Relaxed structures: Cd2SnSe4

In Cd2SnSe4, one Sn atom in 5 was replaced by Al, V or Cr. All runs used one cell of 35 atoms, in which the atoms and the lattice relaxed.

Cd2SnSe4 (I-4), relaxed in r2SCAN:
{"group": "I-4", "cell": {"a": 5.863, "c": 11.819}, "sites": [["Cd", "2a", 0, 0, 0], ["Cd", "2c", 0, 0.5, 0.25], ["Se", "8g", 0.2155, 0.2657, 0.6336], ["Sn", "2b", 0, 0, 0.5]]}

Al substituting for Sn in Cd2SnSe4 (I-4), 1 in 5, relaxed in r2SCAN:
{"group": "I-4", "cell": {"a": 13.042, "c": 11.744}, "sites": [["Al", "2b", 0, 0, 0.5], ["Cd", "2a", 0, 0, 0], ["Cd", "2d", 0, 0.5, 0.75], ["Cd", "8g", 0.0983, 0.295, 0.499], ["Cd", "8g", 0.1005, 0.8053, 0.2546], ["Se", "8g", 0.0304, 0.1427, 0.6251], ["Se", "8g", 0.0506, 0.6325, 0.3643], ["Se", "8g", 0.0527, 0.6665, 0.8674], ["Se", "8g", 0.0678, 0.1497, 0.135], ["Se", "8g", 0.2328, 0.7476, 0.6355], ["Sn", "8g", 0.0985, 0.3001, 0.0002]]}

Al substituting for Sn in Cd2SnSe4 (I-4), 1 in 5, relaxed in PBEsol:
{"group": "I-4", "cell": {"a": 12.874, "c": 11.483}, "sites": [["Al", "2b", 0, 0, 0.5], ["Cd", "2a", 0, 0, 0], ["Cd", "2d", 0, 0.5, 0.75], ["Cd", "8g", 0.0984, 0.2953, 0.4985], ["Cd", "8g", 0.1002, 0.8051, 0.2546], ["Se", "8g", 0.0267, 0.145, 0.6288], ["Se", "8g", 0.0483, 0.629, 0.3599], ["Se", "8g", 0.0554, 0.67, 0.8634], ["Se", "8g", 0.0719, 0.147, 0.1394], ["Se", "8g", 0.2292, 0.7499, 0.6401], ["Sn", "8g", 0.0985, 0.3, 0.0002]]}

Al substituting for Sn in Cd2SnSe4 (I-4), 1 in 5, relaxed in HSE06:
{"group": "I-4", "cell": {"a": 13.036, "c": 11.863}, "sites": [["Al", "2b", 0, 0, 0.5], ["Cd", "2a", 0, 0, 0], ["Cd", "2d", 0, 0.5, 0.75], ["Cd", "8g", 0.0981, 0.2945, 0.499], ["Cd", "8g", 0.1007, 0.8054, 0.2544], ["Se", "8g", 0.0313, 0.1422, 0.6246], ["Se", "8g", 0.0512, 0.6333, 0.3655], ["Se", "8g", 0.0521, 0.6655, 0.869], ["Se", "8g", 0.0669, 0.1505, 0.1335], ["Se", "8g", 0.2335, 0.747, 0.6341], ["Sn", "8g", 0.0985, 0.3004, 0.0002]]}

V substituting for Sn in Cd2SnSe4 (I-4), 1 in 5, spin-polarized, relaxed in r2SCAN:
{"group": "I-4", "cell": {"a": 13.072, "c": 11.765}, "sites": [["Cd", "2a", 0, 0, 0], ["Cd", "2d", 0, 0.5, 0.75], ["Cd", "8g", 0.0996, 0.8024, 0.2502], ["Cd", "8g", 0.0999, 0.2988, 0.4955], ["Se", "8g", 0.0355, 0.1403, 0.6187], ["Se", "8g", 0.0517, 0.6326, 0.3641], ["Se", "8g", 0.0522, 0.6666, 0.8675], ["Se", "8g", 0.0681, 0.1495, 0.1346], ["Se", "8g", 0.2316, 0.7467, 0.6366], ["Sn", "8g", 0.0985, 0.3, 0.0002], ["V", "2b", 0, 0, 0.5]]}

V substituting for Sn in Cd2SnSe4 (I-4), 1 in 5, spin-polarized, relaxed in PBEsol:
{"group": "I-4", "cell": {"a": 12.9, "c": 11.513}, "sites": [["Cd", "2a", 0, 0, 0], ["Cd", "2d", 0, 0.5, 0.75], ["Cd", "8g", 0.0993, 0.8018, 0.2497], ["Cd", "8g", 0.1004, 0.2988, 0.4944], ["Se", "8g", 0.0321, 0.1411, 0.6209], ["Se", "8g", 0.0492, 0.6288, 0.3598], ["Se", "8g", 0.0556, 0.67, 0.8633], ["Se", "8g", 0.0717, 0.1471, 0.1387], ["Se", "8g", 0.2276, 0.7485, 0.6416], ["Sn", "8g", 0.098, 0.3001, 0.9999], ["V", "2b", 0, 0, 0.5]]}

V substituting for Sn in Cd2SnSe4 (I-4), 1 in 5, spin-polarized, relaxed in HSE06:
{"group": "I-4", "cell": {"a": 13.094, "c": 11.858}, "sites": [["Cd", "2a", 0, 0, 0], ["Cd", "2d", 0, 0.5, 0.75], ["Cd", "8g", 0.0992, 0.8025, 0.2506], ["Cd", "8g", 0.0999, 0.2987, 0.495], ["Se", "8g", 0.0366, 0.1398, 0.6172], ["Se", "8g", 0.0516, 0.6652, 0.8693], ["Se", "8g", 0.0525, 0.6335, 0.3655], ["Se", "8g", 0.0671, 0.1504, 0.133], ["Se", "8g", 0.2331, 0.7457, 0.6353], ["Sn", "8g", 0.0985, 0.3, 0], ["V", "2b", 0, 0, 0.5]]}

Cr substituting for Sn in Cd2SnSe4 (I-4), 1 in 5, spin-polarized, relaxed in r2SCAN:
{"group": "I-4", "cell": {"a": 13.046, "c": 11.764}, "sites": [["Cd", "2a", 0, 0, 0], ["Cd", "2d", 0, 0.5, 0.75], ["Cd", "8g", 0.0999, 0.8031, 0.2521], ["Cd", "8g", 0.0999, 0.2973, 0.496], ["Cr", "2b", 0, 0, 0.5], ["Se", "8g", 0.0328, 0.1386, 0.6198], ["Se", "8g", 0.0511, 0.6325, 0.3646], ["Se", "8g", 0.0532, 0.6668, 0.8669], ["Se", "8g", 0.0679, 0.1498, 0.1348], ["Se", "8g", 0.2317, 0.7463, 0.6365], ["Sn", "8g", 0.0978, 0.3001, 0.0001]]}

Cr substituting for Sn in Cd2SnSe4 (I-4), 1 in 5, spin-polarized, relaxed in PBEsol:
{"group": "I-4", "cell": {"a": 12.872, "c": 11.51}, "sites": [["Cd", "2a", 0, 0, 0], ["Cd", "2d", 0, 0.5, 0.75], ["Cd", "8g", 0.0998, 0.8035, 0.2524], ["Cd", "8g", 0.1004, 0.2973, 0.4951], ["Cr", "2b", 0, 0, 0.5], ["Se", "8g", 0.029, 0.1397, 0.6214], ["Se", "8g", 0.0487, 0.6291, 0.3602], ["Se", "8g", 0.0563, 0.6702, 0.8629], ["Se", "8g", 0.0716, 0.1473, 0.139], ["Se", "8g", 0.2279, 0.748, 0.6413], ["Sn", "8g", 0.0974, 0.3002, 0.0001]]}

Cr substituting for Sn in Cd2SnSe4 (I-4), 1 in 5, spin-polarized, relaxed in HSE06:
{"group": "I-4", "cell": {"a": 13.067, "c": 11.858}, "sites": [["Cd", "2a", 0, 0, 0], ["Cd", "2d", 0, 0.5, 0.75], ["Cd", "8g", 0.0996, 0.8026, 0.2518], ["Cd", "8g", 0.0998, 0.2971, 0.496], ["Cr", "2b", 0, 0, 0.5], ["Se", "8g", 0.0341, 0.1384, 0.6196], ["Se", "8g", 0.0517, 0.6334, 0.3661], ["Se", "8g", 0.0525, 0.6655, 0.8686], ["Se", "8g", 0.0668, 0.1507, 0.133], ["Se", "8g", 0.2328, 0.7457, 0.635], ["Sn", "8g", 0.0979, 0.3003, 0.9999]]}
